Relaxed point defects in CuSeGeAs (Pmn21)

Each is one defect in a periodic cell, named by the atoms that it adds and removes. Nearby atoms may have rearranged, and its site needn't be the most stable one. Unless it was free, the lattice is the bulk crystal's, which may come from another functional.

One Cu vacancy (As12Cu11Ge12Se12), relaxed in r2SCAN:
47
Lattice="0 6.8354 -6.4887 0 13.6707 0 11.7707 0 0" pbc="T T T"
Cu 3.877 7.308 -6.451
Cu 7.894 7.308 -6.451
Cu 0 14.186 -6.414
Cu 3.905 14.172 -6.425
Cu 7.866 14.172 -6.425
Se 0 7.461 -4.182
As 1.945 10.992 -4.078
As 5.885 10.978 -4.086
As 9.826 10.992 -4.078
As 1.959 17.833 -4.092
As 5.885 17.809 -4.084
As 9.812 17.833 -4.092
Se 3.912 7.392 -4.043
Se 7.859 7.392 -4.043
Se 0 14.246 -4.031
Se 3.906 14.223 -4.033
Se 7.865 14.223 -4.033
Ge 0 9.631 -3.317
Ge 3.912 9.662 -3.34
Ge 7.859 9.662 -3.34
Ge 0 16.52 -3.298
Ge 3.909 16.499 -3.329
Ge 7.861 16.499 -3.329
Cu 5.885 6.329 -3.186
Cu 1.885 6.367 -3.214
Cu 9.886 6.367 -3.214
Cu 5.885 13.165 -3.186
Cu 1.948 13.153 -3.112
Cu 9.823 13.153 -3.112
As 0 2.579 -0.815
As 3.909 2.681 -0.831
As 7.861 2.681 -0.831
Se 1.948 6.268 -0.813
Se 5.885 6.277 -0.792
Se 9.822 6.268 -0.813
As 0 9.534 -0.823
As 3.915 9.522 -0.841
As 7.856 9.522 -0.841
Se 5.885 13.116 -0.791
Se 1.864 13.13 -0.742
Se 9.907 13.13 -0.742
Ge 1.916 3.992 -0.094
Ge 5.885 4.001 -0.093
Ge 9.854 3.992 -0.094
Ge 5.885 10.841 -0.098
Ge 1.963 10.884 -0.106
Ge 9.808 10.884 -0.106
